Relaxed surfaces of Sn3Sb4 (R-3m)

Miller indices refer to the conventional cell with roughly a = 4.3 Å, c = 37.3 Å. A slab's termination, or an adsorbate's site, needn't be the most stable one. Unless it was free, the lattice is the bulk crystal's, which may come from another functional.

A (0001) slab (4 Sb and 3 Sn atoms), relaxed in r2SCAN+rVV10 with the first 3 atoms held:
7
Lattice="4.3639 0 0 -2.182 3.7793 0 0 0 24.6548" pbc="T T F"
Sn 2.182 1.26 10.707
Sb 0 0 12.302
Sn 0 2.52 14.111
Sb 0 0 7.077
Sb 0 2.52 8.581
Sb 2.182 1.26 15.984
Sn 0 0 17.533

A (10-17) slab (16 Sb and 12 Sn atoms), relaxed in r2SCAN+rVV10 with the first 14 atoms held:
28
Lattice="4.3639 0 0 -2.182 15.1767 0 0 0 23.653" pbc="T T F"
Sn 0 4.355 10.216
Sb 2.182 15.164 10.238
Sb 2.182 2.014 10.339
Sb 2.182 6.385 10.314
Sn 0 8.589 10.289
Sb 2.182 10.793 10.263
Sn 0 12.823 10.361
Sb 2.182 2.184 13.314
Sn 2.182 6.551 13.292
Sb 0 12.989 13.339
Sb 0 4.209 13.415
Sb 0 8.581 13.39
Sn 2.182 10.785 13.364
Sn 2.182 15.019 13.437
Sb 0.002 4.164 7.252
Sb 0.002 8.585 7.276
Sn 2.182 10.626 7.342
Sb 0.002 12.986 7.286
Sb 2.184 14.93 7.33
Sn 2.182 2.222 7.384
Sn 2.18 6.477 7.365
Sn 2.182 1.975 16.269
Sb -0.002 4.443 16.323
Sn 0 8.748 16.311
Sn 0.002 12.897 16.288
Sb -0.002 0.034 16.401
Sb 2.18 6.387 16.367
Sb 2.18 10.789 16.376

A (1 0 -1 10) slab (16 Sb and 12 Sn atoms), relaxed in r2SCAN+rVV10 with the first 10 atoms held:
28
Lattice="4.3639 0 0 0 17.6428 0 0 0 24.3339" pbc="T T F"
Sn 2.182 2.935 10.569
Sb 0 0.919 10.826
Sn 2.182 16.396 11.235
Sb 0 14.23 11.645
Sn 2.182 12.214 11.902
Sb 0 9.93 12.432
Sb 2.182 7.918 12.685
Sn 0 5.634 13.215
Sb 2.182 3.618 13.472
Sn 0 1.452 13.881
Sb 0 4.582 7.26
Sb 2.182 2.703 7.559
Sn 0 0.201 7.981
Sb 2.182 15.86 8.257
Sn 0 13.803 8.692
Sb 2.182 11.506 8.972
Sn 0 9.65 9.429
Sb 2.182 7.252 9.771
Sb 0 5.303 10.066
Sb 2.182 16.914 14.387
Sn 0 14.899 14.521
Sb 2.182 12.609 15.07
Sb 0 10.708 15.289
Sn 2.182 8.287 15.683
Sb 0 6.386 16.081
Sn 2.182 4.107 16.397
Sb 0 1.975 16.807
Sn 2.182 0.035 17.243

A (10-11) slab (16 Sb and 12 Sn atoms), relaxed in r2SCAN+rVV10:
28
Lattice="4.3639 0 0 -2.182 12.416 0 0 0 29.8816" pbc="T T F"
Sn 2.182 8.525 7.035
Sb 0 10.036 8.301
Sb 0 5.133 8.715
Sn 2.182 12.218 9.07
Sb 2.182 6.879 9.477
Sb 2.182 1.686 10.431
Sn 0 9.124 11.054
Sn 0 3.508 11.158
Sb 2.182 10.951 11.738
Sb 2.182 5.6 12.623
Sn 2.182 0.415 13.1
Sb 0 7.361 13.416
Sb 0 2.371 14.146
Sn 2.182 9.464 14.72
Sn 2.182 4.103 15.162
Sb 0 11.195 15.736
Sb 0 6.206 16.466
Sn 0 0.736 16.782
Sb 2.182 7.966 17.258
Sb 2.182 2.615 18.144
Sn 0 10.058 18.724
Sn 0 4.443 18.827
Sb 2.182 11.88 19.451
Sb 2.182 6.687 20.405
Sn 2.182 1.348 20.811
Sb 0 8.433 21.167
Sb 0 3.53 21.58
Sn 2.182 5.041 22.847
